Relaxed point defects in P8S5In5 (C2)

Each is one defect in a periodic cell, named by the atoms that it adds and removes. Nearby atoms may have rearranged, and its site needn't be the most stable one. Unless it was free, the lattice is the bulk crystal's, which may come from another functional.

One In vacancy (In19P32S20, charge -1), relaxed in r2SCAN+rVV10:
71
Lattice="9.4682 -3.301 -0.5706 0 -13.2042 0 0.8465 -6.6021 -14.1734" pbc="T T T"
P 7.548 -17.933 -13.589
P 7.548 -21.235 -13.528
P 6.079 -19.584 -13.456
P 6.069 -16.299 -13.522
P 7.541 -14.649 -13.544
P 7.551 -11.337 -13.502
P 6.083 -12.994 -13.379
P 6.083 -9.685 -13.438
P 2.799 -17.928 -13.277
P 1.318 -16.292 -13.205
P 2.804 -14.648 -13.242
P 1.338 -12.999 -13.177
P 2.793 -11.338 -13.239
P 1.321 -9.691 -13.159
P 2.809 -8.042 -13.24
P 1.349 -6.388 -13.174
S 9.738 -15.842 -10.308
S 9.739 -9.25 -10.296
S 7.851 -19.165 -10.137
S 5.979 -15.852 -10.052
S 4.071 -5.976 -9.928
S 2.184 -15.826 -9.79
S 2.135 -9.235 -9.844
S 7.637 -12.422 -9.439
S 6.011 -9.543 -9.37
S 4.337 -12.389 -9.287
In 9.818 -18.021 -9.042
In 9.867 -11.404 -8.983
In 7.947 -14.82 -8.854
In 7.994 -8.134 -8.877
In 6.022 -18.046 -8.823
In 4.175 -14.785 -8.661
In 4.079 -8.152 -8.653
In 2.179 -11.4 -8.565
In 2.236 -4.855 -8.602
In 6.121 -11.453 -7.378
In 8.126 -14.824 -6.095
In 8.176 -8.138 -6.134
In 6.195 -4.821 -6.031
In 4.351 -14.801 -5.912
In 4.248 -8.154 -5.898
In 2.352 -11.4 -5.814
In 2.419 -4.851 -5.799
In 0.534 -14.711 -5.666
In 0.574 -8.098 -5.65
S 7.899 -12.426 -5.475
S 6.259 -9.539 -5.395
S 4.59 -12.392 -5.326
S 8.159 -5.932 -4.926
S 6.291 -15.879 -4.723
S 4.402 -5.95 -4.686
S 2.496 -15.844 -4.574
S 2.474 -9.267 -4.484
S 0.654 -12.553 -4.371
S 0.644 -5.919 -4.378
P 8.919 -16.301 -1.567
P 8.943 -12.991 -1.622
P 8.931 -9.693 -1.584
P 8.953 -6.383 -1.571
P 7.471 -14.638 -1.479
P 7.463 -11.345 -1.536
P 7.479 -8.033 -1.493
P 7.457 -4.751 -1.459
P 4.196 -9.68 -1.351
P 4.2 -12.995 -1.29
P 4.211 -3.084 -1.277
P 2.734 -11.343 -1.223
P 2.735 -8.021 -1.179
P 4.219 -6.386 -1.213
P 2.748 -4.74 -1.177
P 2.731 -1.439 -1.183

One In vacancy (In19P32S20, charge -3), relaxed in r2SCAN+rVV10:
71
Lattice="9.4682 -3.301 -0.5706 0 -13.2042 0 0.8465 -6.6021 -14.1734" pbc="T T T"
P 7.57 -11.33 -13.553
P 7.564 -21.254 -13.501
P 7.578 -17.933 -13.507
P 6.096 -16.294 -13.466
P 7.567 -14.64 -13.507
P 6.088 -9.698 -13.494
P 6.103 -19.591 -13.363
P 6.103 -12.984 -13.395
P 2.813 -11.324 -13.251
P 2.824 -17.934 -13.229
P 2.832 -14.645 -13.194
P 1.335 -9.684 -13.163
P 2.833 -8.049 -13.236
P 1.372 -6.397 -13.156
P 1.34 -16.294 -13.109
P 1.363 -12.99 -13.139
S 9.726 -15.918 -10.26
S 7.87 -19.145 -10.201
S 9.725 -9.254 -10.23
S 7.845 -12.563 -10.094
S 5.953 -15.832 -9.979
S 5.959 -9.258 -9.969
S 4.059 -12.562 -9.897
S 4.043 -5.958 -9.894
S 2.096 -15.8 -9.784
S 2.181 -9.252 -9.742
In 9.808 -11.436 -9.034
In 7.942 -8.005 -8.956
In 6.13 -18.094 -8.89
In 8.01 -14.844 -8.943
In 6.008 -11.468 -8.803
In 4.024 -14.805 -8.713
In 4.14 -8.124 -8.681
In 2.133 -11.55 -8.623
In 2.226 -4.722 -8.64
In 0.467 -14.759 -6.319
In 8.12 -14.798 -6.163
In 8.09 -8.082 -6.167
In 6.24 -4.861 -6.089
In 6.175 -11.453 -6.039
In 4.261 -14.786 -5.931
In 4.299 -8.136 -5.908
In 2.406 -4.784 -5.852
In 2.35 -11.495 -5.844
In 0.509 -8.126 -5.689
S 8.151 -12.554 -4.954
S 8.174 -5.926 -4.962
S 6.264 -15.866 -4.837
S 6.273 -9.256 -4.826
S 4.36 -12.551 -4.726
S 4.371 -5.928 -4.737
S 2.44 -15.841 -4.62
S 2.472 -9.271 -4.611
S 0.588 -12.595 -4.509
S 0.591 -5.931 -4.497
P 8.951 -16.288 -1.564
P 8.971 -6.39 -1.585
P 7.501 -14.625 -1.454
P 8.983 -12.984 -1.539
P 7.483 -11.354 -1.464
P 8.945 -9.696 -1.549
P 7.491 -8.035 -1.463
P 7.484 -4.742 -1.504
P 4.218 -9.684 -1.298
P 4.218 -3.085 -1.333
P 4.241 -12.99 -1.211
P 2.762 -11.348 -1.18
P 2.74 -8.039 -1.15
P 4.219 -6.399 -1.224
P 2.75 -4.745 -1.201
P 2.756 -1.423 -1.186

One In vacancy (In19P32S20, charge -2, atomic moments summing to 0.7 μB), relaxed in r2SCAN+rVV10:
71
Lattice="9.4682 -3.301 -0.5706 0 -13.2042 0 0.8465 -6.6021 -14.1734" pbc="T T T"
P 7.546 -17.932 -13.582
P 7.541 -21.233 -13.521
P 6.065 -16.3 -13.51
P 7.539 -14.65 -13.527
P 7.547 -11.332 -13.492
P 6.075 -19.581 -13.443
P 6.079 -12.993 -13.365
P 6.072 -9.683 -13.435
P 2.798 -17.925 -13.283
P 1.314 -16.291 -13.201
P 2.803 -14.648 -13.243
P 1.337 -12.998 -13.176
P 2.793 -11.336 -13.235
P 1.319 -9.687 -13.151
P 2.808 -8.038 -13.242
P 1.347 -6.384 -13.175
S 9.737 -15.849 -10.292
S 9.745 -9.252 -10.276
S 7.857 -19.155 -10.131
S 5.975 -15.846 -10.018
S 4.071 -5.964 -9.928
S 2.183 -15.841 -9.775
S 2.164 -9.243 -9.811
S 7.687 -12.453 -9.639
S 6.011 -9.476 -9.573
S 4.27 -12.433 -9.483
In 9.821 -18.02 -9.038
In 9.841 -11.439 -8.997
In 7.957 -14.771 -8.864
In 7.959 -8.148 -8.888
In 6.023 -18.044 -8.824
In 4.163 -14.741 -8.655
In 4.135 -8.161 -8.667
In 2.22 -11.436 -8.568
In 2.239 -4.865 -8.597
In 6.12 -11.458 -7.382
In 8.13 -14.775 -6.095
In 8.136 -8.153 -6.131
In 6.195 -4.822 -6.038
In 4.336 -14.753 -5.891
In 4.303 -8.171 -5.897
In 2.399 -11.428 -5.802
In 2.417 -4.858 -5.809
In 0.532 -14.714 -5.669
In 0.551 -8.14 -5.658
S 7.965 -12.451 -5.309
S 6.28 -9.472 -5.207
S 4.541 -12.431 -5.11
S 8.16 -5.93 -4.935
S 6.289 -15.877 -4.756
S 4.398 -5.944 -4.698
S 2.485 -15.861 -4.581
S 2.492 -9.262 -4.518
S 0.644 -12.557 -4.393
S 0.639 -5.934 -4.42
P 8.91 -16.301 -1.568
P 8.939 -12.99 -1.621
P 8.923 -9.689 -1.586
P 8.946 -6.382 -1.563
P 7.463 -14.636 -1.478
P 7.455 -11.343 -1.536
P 7.469 -8.03 -1.482
P 7.448 -4.75 -1.453
P 4.203 -12.994 -1.287
P 4.201 -9.677 -1.349
P 4.211 -3.085 -1.282
P 2.737 -11.34 -1.233
P 2.737 -8.019 -1.184
P 4.221 -6.385 -1.209
P 2.747 -4.741 -1.177
P 2.731 -1.438 -1.187

One P vacancy (In20P31S20, charge +1), relaxed in r2SCAN+rVV10:
71
Lattice="9.4682 -3.301 -0.5706 0 -13.2042 0 0.8465 -6.6021 -14.1734" pbc="T T T"
P 7.647 -18.135 -13.704
P 7.686 -21.04 -13.637
P 6.121 -16.46 -13.565
P 7.601 -11.293 -13.556
P 7.558 -14.721 -13.534
P 6.186 -9.528 -13.526
P 6.124 -12.984 -13.376
P 2.763 -17.934 -13.225
P 1.33 -16.264 -13.225
P 2.857 -14.647 -13.233
P 1.392 -12.993 -13.154
P 2.828 -11.312 -13.234
P 1.297 -9.713 -13.15
P 2.748 -8.051 -13.177
P 1.316 -6.385 -13.133
S 9.714 -15.858 -10.276
S 9.711 -9.242 -10.258
S 7.827 -19.159 -10.153
S 7.843 -12.558 -10.138
S 5.94 -15.847 -10.033
S 5.948 -9.241 -10.009
S 4.036 -12.562 -9.929
S 4.04 -5.964 -9.92
S 2.156 -15.851 -9.786
S 2.169 -9.244 -9.77
In 9.79 -18.045 -9.047
In 9.8 -11.437 -9.039
In 7.911 -14.757 -8.929
In 7.911 -8.137 -8.907
In 6.007 -18.05 -8.83
In 6.004 -11.456 -8.832
In 4.128 -14.744 -8.693
In 4.135 -8.141 -8.669
In 2.216 -11.464 -8.601
In 2.222 -4.852 -8.589
In 8.073 -14.766 -6.151
In 6.176 -11.436 -6.056
In 8.081 -8.161 -6.128
In 6.168 -4.841 -6.045
In 4.292 -14.757 -5.908
In 4.296 -8.15 -5.887
In 2.38 -11.452 -5.823
In 2.389 -4.85 -5.804
In 0.502 -14.743 -5.69
In 0.505 -8.137 -5.689
S 8.138 -12.554 -4.966
S 8.138 -5.944 -4.947
S 6.259 -15.862 -4.808
S 6.262 -9.266 -4.799
S 4.357 -12.54 -4.728
S 4.359 -5.939 -4.698
S 2.463 -15.858 -4.584
S 2.459 -9.267 -4.592
S 0.577 -12.549 -4.464
S 0.585 -5.953 -4.454
P 9.084 -12.98 -1.682
P 8.961 -16.318 -1.551
P 7.54 -11.378 -1.597
P 8.972 -9.676 -1.563
P 8.953 -6.403 -1.569
P 7.571 -14.592 -1.54
P 7.477 -8.054 -1.48
P 7.473 -4.748 -1.508
P 4.087 -12.984 -1.386
P 4.208 -9.714 -1.371
P 4.243 -3.042 -1.324
P 2.732 -11.346 -1.176
P 2.777 -8.014 -1.179
P 4.264 -6.379 -1.208
P 2.793 -4.722 -1.174
P 2.75 -1.424 -1.12

One P vacancy (In20P31S20, charge -1), loosely relaxed in r2SCAN+rVV10:
71
Lattice="9.4682 -3.301 -0.5706 0 -13.2042 0 0.8465 -6.6021 -14.1734" pbc="T T T"
P 6.856 -17.411 -13.73
P 7.707 -14.682 -13.562
P 7.618 -11.293 -13.562
P 7.46 -21.174 -13.53
P 5.926 -19.581 -13.51
P 6.084 -9.706 -13.518
P 2.829 -17.956 -13.303
P 6.287 -13.049 -13.344
P 2.832 -8.078 -13.253
P 1.362 -13.042 -13.177
P 2.811 -11.377 -13.23
P 1.342 -9.714 -13.173
P 1.38 -6.406 -13.159
P 1.35 -16.324 -13.076
P 2.846 -14.682 -13.107
S 9.734 -15.851 -10.3
S 9.731 -9.244 -10.277
S 7.857 -19.146 -10.184
S 7.868 -12.548 -10.167
S 5.953 -15.85 -10.108
S 4.062 -12.554 -9.951
S 5.96 -9.228 -10.038
S 4.052 -5.958 -9.95
S 2.185 -15.851 -9.762
S 2.183 -9.235 -9.797
In 9.808 -18.031 -9.061
In 9.817 -11.436 -9.055
In 7.914 -14.754 -8.977
In 6.022 -18.039 -8.878
In 6.031 -11.445 -8.863
In 7.93 -8.129 -8.943
In 4.173 -14.739 -8.725
In 4.147 -8.131 -8.697
In 2.237 -11.455 -8.631
In 2.241 -4.865 -8.602
In 8.078 -14.757 -6.187
In 8.083 -8.156 -6.156
In 6.184 -11.428 -6.08
In 6.176 -4.834 -6.08
In 4.313 -14.751 -5.939
In 2.395 -11.443 -5.852
In 4.307 -8.143 -5.913
In 2.404 -4.855 -5.826
In 0.504 -14.737 -5.712
In 0.509 -8.142 -5.701
S 8.138 -12.556 -4.98
S 8.142 -5.942 -4.979
S 6.273 -15.86 -4.835
S 4.368 -12.539 -4.76
S 6.269 -9.259 -4.822
S 4.376 -5.937 -4.719
S 2.473 -15.854 -4.633
S 2.476 -9.26 -4.614
S 0.587 -12.54 -4.507
S 0.591 -5.946 -4.485
P 8.929 -9.691 -1.577
P 9.093 -6.335 -1.608
P 8.95 -16.226 -1.545
P 7.567 -7.955 -1.454
P 7.545 -4.725 -1.506
P 7.467 -14.583 -1.425
P 8.86 -12.868 -1.419
P 7.365 -11.23 -1.393
P 4.111 -13.132 -1.31
P 2.77 -11.379 -1.254
P 4.168 -3.164 -1.33
P 2.791 -4.893 -1.154
P 2.621 -1.56 -1.213
P 4.442 -9.943 -1.09
P 4.337 -6.495 -1.105
P 3.008 -8.245 -0.942

One P vacancy (In20P31S20, charge -3), loosely relaxed in r2SCAN+rVV10:
71
Lattice="9.4682 -3.301 -0.5706 0 -13.2042 0 0.8465 -6.6021 -14.1734" pbc="T T T"
P 6.817 -16.934 -13.7
P 7.741 -14.735 -13.632
P 7.583 -11.399 -13.546
P 6.046 -9.815 -13.471
P 7.393 -21.265 -13.407
P 5.952 -19.634 -13.392
P 6.219 -13.144 -13.399
P 2.829 -17.968 -13.233
P 1.336 -13.054 -13.218
P 2.8 -11.405 -13.236
P 1.336 -9.741 -13.171
P 2.832 -8.11 -13.23
P 2.819 -14.69 -13.109
P 1.386 -6.433 -13.112
P 1.333 -16.344 -13.006
S 5.609 -15.929 -10.622
S 9.783 -15.847 -10.382
S 7.836 -19.156 -10.222
S 9.658 -9.34 -10.244
S 7.806 -12.708 -10.04
S 5.928 -9.29 -9.96
S 3.985 -6.027 -10.007
S 4.047 -12.496 -9.909
S 2.094 -15.888 -9.754
S 2.105 -9.243 -9.683
In 9.752 -17.975 -9.083
In 5.968 -17.889 -9.085
In 7.695 -15.153 -8.959
In 7.904 -8.123 -8.957
In 4.2 -14.795 -8.912
In 9.694 -11.539 -8.911
In 6.046 -11.519 -8.751
In 4.11 -8.13 -8.68
In 2.191 -4.926 -8.655
In 2.17 -11.484 -8.547
In 6.205 -17.848 -6.283
In 8.441 -14.393 -6.24
In 8.106 -8.074 -6.185
In 4.445 -14.691 -6.111
In 6.278 -11.388 -5.967
In 4.314 -8.027 -5.919
In 2.433 -4.797 -5.904
In 0.554 -14.608 -5.75
In 2.387 -11.418 -5.784
In 0.452 -8.085 -5.57
S 8.124 -5.821 -5.109
S 6.437 -15.704 -5.024
S 2.574 -15.778 -4.782
S 4.41 -12.541 -4.78
S 6.271 -9.133 -4.837
S 4.438 -5.799 -4.793
S 8.159 -12.264 -4.604
S 2.513 -9.181 -4.607
S 0.633 -5.781 -4.476
S 0.71 -12.573 -4.344
P 8.931 -9.74 -1.637
P 7.591 -7.981 -1.554
P 9.085 -6.341 -1.611
P 8.926 -16.23 -1.488
P 7.529 -4.744 -1.49
P 7.408 -14.62 -1.3
P 8.768 -12.88 -1.297
P 7.304 -11.184 -1.277
P 4.17 -3.188 -1.305
P 4.166 -13.151 -1.185
P 2.789 -11.423 -1.179
P 4.377 -9.889 -1.15
P 4.27 -6.53 -1.169
P 2.768 -4.894 -1.164
P 2.634 -1.566 -1.187
P 2.896 -8.244 -0.988

One P vacancy (In20P31S20, charge -2, atomic moments summing to 0.5 μB), loosely relaxed in r2SCAN+rVV10:
71
Lattice="9.4682 -3.301 -0.5706 0 -13.2042 0 0.8465 -6.6021 -14.1734" pbc="T T T"
P 6.795 -16.932 -13.718
P 7.729 -14.74 -13.65
P 7.571 -11.408 -13.562
P 6.033 -9.827 -13.481
P 7.38 -21.276 -13.413
P 5.946 -19.64 -13.397
P 6.207 -13.153 -13.415
P 2.817 -17.972 -13.254
P 1.339 -13.06 -13.208
P 2.799 -11.409 -13.242
P 1.332 -9.746 -13.17
P 2.826 -8.112 -13.234
P 2.818 -14.703 -13.125
P 1.376 -6.437 -13.122
P 1.326 -16.348 -13.017
S 5.797 -15.849 -10.35
S 9.761 -15.829 -10.347
S 9.696 -9.286 -10.269
S 7.848 -19.134 -10.225
S 7.831 -12.631 -10.097
S 5.937 -9.255 -10.012
S 4.018 -5.972 -9.996
S 4.052 -12.518 -9.933
S 2.144 -15.848 -9.766
S 2.143 -9.222 -9.749
In 9.773 -17.987 -9.079
In 5.995 -17.955 -8.992
In 7.815 -14.95 -8.96
In 9.753 -11.482 -8.982
In 7.912 -8.113 -8.975
In 4.173 -14.748 -8.791
In 6.034 -11.471 -8.811
In 4.131 -8.109 -8.704
In 2.208 -11.446 -8.587
In 2.216 -4.879 -8.642
In 6.217 -17.9 -6.195
In 8.279 -14.54 -6.194
In 8.107 -8.091 -6.19
In 4.385 -14.692 -5.996
In 6.228 -11.387 -6.023
In 4.317 -8.053 -5.925
In 2.425 -4.802 -5.871
In 2.392 -11.397 -5.815
In 0.542 -14.658 -5.735
In 0.481 -8.101 -5.63
S 8.141 -5.862 -5.051
S 6.375 -15.748 -4.921
S 4.39 -12.508 -4.751
S 8.144 -12.381 -4.765
S 6.281 -9.167 -4.845
S 4.427 -5.831 -4.775
S 2.531 -15.801 -4.693
S 2.505 -9.189 -4.606
S 0.617 -5.843 -4.488
S 0.656 -12.54 -4.422
P 8.935 -9.748 -1.627
P 7.6 -7.986 -1.564
P 9.092 -6.346 -1.613
P 8.921 -16.235 -1.501
P 7.53 -4.754 -1.498
P 7.398 -14.628 -1.303
P 8.748 -12.881 -1.3
P 7.298 -11.182 -1.277
P 4.16 -3.195 -1.315
P 4.162 -13.161 -1.189
P 2.784 -11.434 -1.194
P 4.365 -9.895 -1.181
P 4.261 -6.536 -1.186
P 2.758 -4.9 -1.171
P 2.628 -1.571 -1.187
P 2.888 -8.25 -1.006

One S vacancy (In20P32S19, charge -2), loosely relaxed in r2SCAN+rVV10:
71
Lattice="9.4682 -3.301 -0.5706 0 -13.2042 0 0.8465 -6.6021 -14.1734" pbc="T T T"
P 7.566 -17.927 -13.553
P 7.547 -21.247 -13.511
P 6.084 -16.293 -13.497
P 7.553 -14.641 -13.523
P 7.549 -11.328 -13.542
P 6.07 -9.691 -13.496
P 6.093 -19.581 -13.396
P 6.088 -12.988 -13.406
P 2.834 -17.918 -13.254
P 2.821 -11.331 -13.259
P 2.832 -14.64 -13.228
P 1.364 -12.991 -13.162
P 1.348 -9.685 -13.151
P 2.843 -8.043 -13.235
P 1.344 -16.287 -13.149
P 1.387 -6.384 -13.122
S 7.726 -18.986 -10.188
S 9.783 -15.791 -10.239
S 8.012 -12.458 -10.103
S 5.988 -15.771 -10.014
S 6.192 -9.193 -9.984
S 4.174 -12.544 -9.872
S 3.902 -5.915 -9.891
S 2.144 -15.896 -9.785
S 2.383 -9.355 -9.841
In 9.783 -18.043 -9.11
In 8.28 -8.004 -9.052
In 7.978 -14.654 -8.913
In 5.885 -17.998 -8.846
In 6.159 -11.397 -8.789
In 4.097 -14.776 -8.724
In 4.268 -8.114 -8.737
In 1.634 -5.146 -8.701
In 2.32 -11.454 -8.56
In 0.643 -7.905 -8.627
In 8.002 -8.196 -6.217
In 8.062 -14.75 -6.129
In 6.138 -4.886 -6.072
In 6.207 -11.451 -5.987
In 2.272 -4.951 -5.963
In 4.246 -14.815 -5.943
In 4.299 -8.195 -5.922
In 2.396 -11.443 -5.79
In 0.482 -8.286 -5.781
In 0.465 -14.786 -5.744
S 8.114 -5.952 -4.955
S 6.23 -15.896 -4.838
S 8.114 -12.607 -4.845
S 4.295 -5.962 -4.765
S 2.414 -15.94 -4.658
S 4.351 -12.612 -4.733
S 6.226 -9.287 -4.729
S 0.574 -12.587 -4.497
S 2.503 -9.292 -4.536
S 0.51 -6.041 -4.515
P 8.972 -12.985 -1.566
P 8.946 -9.687 -1.567
P 8.977 -6.38 -1.564
P 8.954 -16.288 -1.52
P 7.497 -14.632 -1.454
P 7.479 -11.345 -1.501
P 7.496 -8.023 -1.47
P 7.489 -4.739 -1.481
P 4.214 -9.678 -1.331
P 4.207 -3.08 -1.334
P 4.233 -12.99 -1.235
P 2.756 -11.344 -1.209
P 2.738 -8.03 -1.184
P 4.221 -6.39 -1.245
P 2.745 -4.742 -1.212
P 2.744 -1.421 -1.191

One S vacancy (In20P32S19, charge -4), relaxed in r2SCAN+rVV10:
71
Lattice="9.4682 -3.301 -0.5706 0 -13.2042 0 0.8465 -6.6021 -14.1734" pbc="T T T"
P 7.604 -21.267 -13.508
P 7.58 -17.928 -13.52
P 6.027 -16.316 -13.459
P 7.516 -14.669 -13.482
P 7.563 -11.355 -13.526
P 6.109 -9.701 -13.485
P 6.13 -19.598 -13.376
P 6.064 -12.995 -13.366
P 2.788 -11.345 -13.251
P 2.874 -8.063 -13.257
P 2.861 -17.927 -13.236
P 2.83 -14.658 -13.203
P 1.345 -9.684 -13.16
P 1.422 -6.399 -13.17
P 1.33 -16.289 -13.09
P 1.326 -13.013 -13.121
S 9.613 -15.727 -10.288
S 9.714 -9.282 -10.276
S 7.966 -19.097 -10.127
S 7.823 -12.568 -10.054
S 5.797 -15.806 -9.971
S 4.053 -12.465 -9.966
S 4.134 -6.012 -9.991
S 6.004 -9.207 -9.948
S 2.174 -9.191 -9.724
In 2.281 -17.656 -8.977
In 9.796 -11.389 -9.002
In 6.047 -18.052 -8.858
In 7.796 -14.796 -8.863
In 8.011 -8.08 -8.919
In 3.647 -14.822 -8.809
In 5.982 -11.445 -8.806
In 0.77 -14.77 -8.709
In 4.153 -8.072 -8.658
In 2.18 -11.467 -8.649
In 8.06 -14.825 -6.105
In 8.138 -8.149 -6.137
In 2.403 -4.975 -6.082
In 6.201 -4.844 -6.057
In 4.327 -14.796 -6.042
In 6.133 -11.483 -6.038
In 0.499 -14.768 -5.859
In 2.373 -11.481 -5.864
In 4.315 -8.109 -5.892
In 0.5 -8.099 -5.662
S 8.131 -12.568 -4.954
S 8.163 -5.951 -4.943
S 6.283 -9.273 -4.836
S 2.466 -15.941 -4.74
S 6.265 -15.894 -4.739
S 4.318 -12.569 -4.709
S 4.399 -5.94 -4.687
S 2.47 -9.273 -4.626
S 0.606 -12.567 -4.471
S 0.604 -5.946 -4.424
P 8.987 -16.298 -1.569
P 8.955 -6.403 -1.563
P 7.515 -14.631 -1.453
P 9.018 -13.002 -1.525
P 7.466 -11.374 -1.472
P 8.91 -9.703 -1.532
P 7.502 -4.737 -1.475
P 7.452 -8.039 -1.432
P 4.222 -9.703 -1.315
P 4.249 -3.104 -1.327
P 2.805 -14.631 -1.203
P 4.313 -13 -1.233
P 2.778 -11.374 -1.196
P 2.715 -8.051 -1.155
P 4.2 -6.411 -1.202
P 2.751 -4.746 -1.195

One interstitial In atom (In21P32S20, charge +1), relaxed in r2SCAN+rVV10:
73
Lattice="9.4682 -3.301 -0.5706 0 -13.2042 0 0.8465 -6.6021 -14.1734" pbc="T T T"
P 7.526 -21.085 -13.772
P 7.701 -17.793 -13.636
P 6.239 -16.131 -13.557
P 7.703 -14.468 -13.58
P 7.685 -11.134 -13.587
P 6.128 -9.555 -13.605
P 6.155 -19.395 -13.524
P 3.004 -17.737 -13.414
P 1.588 -16.049 -13.404
P 3.058 -14.421 -13.396
P 6.231 -12.81 -13.449
P 2.957 -11.148 -13.333
P 2.956 -7.861 -13.298
P 1.505 -19.373 -13.25
P 1.531 -12.833 -13.213
P 1.469 -9.51 -13.223
In 9.573 -20.622 -11.96
S 9.654 -16.045 -10.244
S 7.794 -12.725 -10.117
S 7.769 -19.317 -9.98
S 5.863 -16.016 -9.998
S 9.667 -9.468 -10.011
S 5.906 -9.366 -9.999
S 3.997 -12.718 -9.935
S 3.954 -6.09 -9.869
S 2.1 -9.398 -9.77
S 2.121 -15.995 -9.628
In 9.746 -18.16 -8.901
In 7.844 -14.928 -8.912
In 9.75 -11.733 -8.911
In 5.955 -11.594 -8.834
In 5.89 -18.173 -8.726
In 4.062 -8.295 -8.662
In 7.806 -8.323 -8.742
In 4.128 -14.849 -8.617
In 2.17 -11.623 -8.61
In 2.212 -5.016 -8.424
In 7.999 -14.918 -6.13
In 6.087 -11.566 -6.053
In 8.005 -8.308 -5.997
In 6.097 -4.976 -5.955
In 4.224 -8.311 -5.876
In 4.245 -14.883 -5.844
In 2.32 -11.591 -5.836
In 2.337 -5 -5.674
In 0.448 -14.871 -5.572
In 0.449 -8.331 -5.593
S 8.021 -12.706 -4.946
S 8.072 -6.078 -4.869
S 6.202 -15.994 -4.746
S 4.279 -12.664 -4.709
S 6.169 -9.425 -4.744
S 4.304 -6.13 -4.638
S 2.421 -15.99 -4.515
S 2.422 -9.438 -4.549
S 0.527 -12.649 -4.44
S 0.518 -6.128 -4.394
P 7.635 -14.451 -1.656
P 9.095 -12.798 -1.749
P 9.069 -16.118 -1.629
P 7.61 -11.16 -1.58
P 9.085 -9.51 -1.599
P 9.1 -6.201 -1.63
P 7.628 -7.854 -1.527
P 7.6 -4.568 -1.532
P 4.337 -12.823 -1.361
P 2.896 -11.142 -1.355
P 4.401 -9.51 -1.408
P 4.276 -2.921 -1.434
P 2.834 -14.448 -1.262
P 2.978 -7.814 -1.336
P 4.445 -6.157 -1.312
P 2.849 -4.608 -1.288

One interstitial In atom (In21P32S20, charge +3), loosely relaxed in r2SCAN+rVV10:
73
Lattice="9.4682 -3.301 -0.5706 0 -13.2042 0 0.8465 -6.6021 -14.1734" pbc="T T T"
P 7.522 -17.932 -13.713
P 7.635 -14.631 -13.568
P 7.61 -21.248 -13.55
P 6.123 -16.244 -13.528
P 7.633 -11.322 -13.55
P 6.139 -9.697 -13.484
P 6.121 -19.616 -13.393
P 2.98 -14.647 -13.387
P 6.163 -12.98 -13.42
P 1.435 -16.219 -13.324
P 1.485 -13.043 -13.305
P 2.828 -17.943 -13.222
P 2.85 -11.294 -13.227
P 1.336 -9.677 -13.173
P 2.84 -8.034 -13.218
P 1.356 -6.391 -13.177
In 9.597 -17.938 -12.012
S 9.726 -9.269 -10.315
S 7.847 -12.599 -10.187
S 7.966 -19.087 -10.071
S 9.696 -16.006 -10.146
S 5.967 -9.218 -10.071
S 5.894 -15.838 -10.046
S 4.04 -12.566 -9.989
S 4.052 -5.946 -9.973
S 2.164 -9.276 -9.832
S 2.03 -15.765 -9.686
In 9.805 -11.475 -9.08
In 7.832 -14.736 -8.902
In 6.022 -11.442 -8.892
In 7.943 -8.201 -8.933
In 5.97 -18.025 -8.83
In 4.124 -14.689 -8.677
In 4.133 -8.145 -8.732
In 9.811 -18.072 -8.603
In 2.283 -11.448 -8.614
In 2.214 -4.903 -8.619
In 8.085 -14.76 -6.114
In 6.159 -11.443 -6.097
In 8.075 -8.158 -6.141
In 4.295 -8.156 -5.951
In 6.173 -4.855 -6.04
In 4.292 -14.754 -5.877
In 2.386 -11.461 -5.818
In 2.383 -4.849 -5.823
In 0.503 -8.143 -5.724
In 0.521 -14.751 -5.283
S 8.127 -12.53 -4.983
S 6.267 -15.877 -4.818
S 6.251 -9.275 -4.847
S 8.058 -6.002 -4.846
S 4.361 -12.538 -4.725
S 4.344 -5.959 -4.746
S 2.467 -9.258 -4.64
S 2.546 -15.92 -4.497
S 0.579 -5.955 -4.493
S 0.596 -12.459 -4.367
P 8.976 -13.005 -1.674
P 8.972 -16.295 -1.595
P 7.503 -11.34 -1.613
P 8.974 -9.676 -1.646
P 9.023 -6.363 -1.611
P 7.504 -14.647 -1.508
P 7.539 -8.006 -1.52
P 7.507 -4.742 -1.509
P 4.286 -9.716 -1.38
P 2.876 -8.01 -1.322
P 4.33 -6.344 -1.272
P 4.245 -3.072 -1.31
P 4.223 -12.984 -1.225
P 2.771 -11.323 -1.19
P 2.802 -4.746 -1.201
P 2.761 -1.431 -1.16
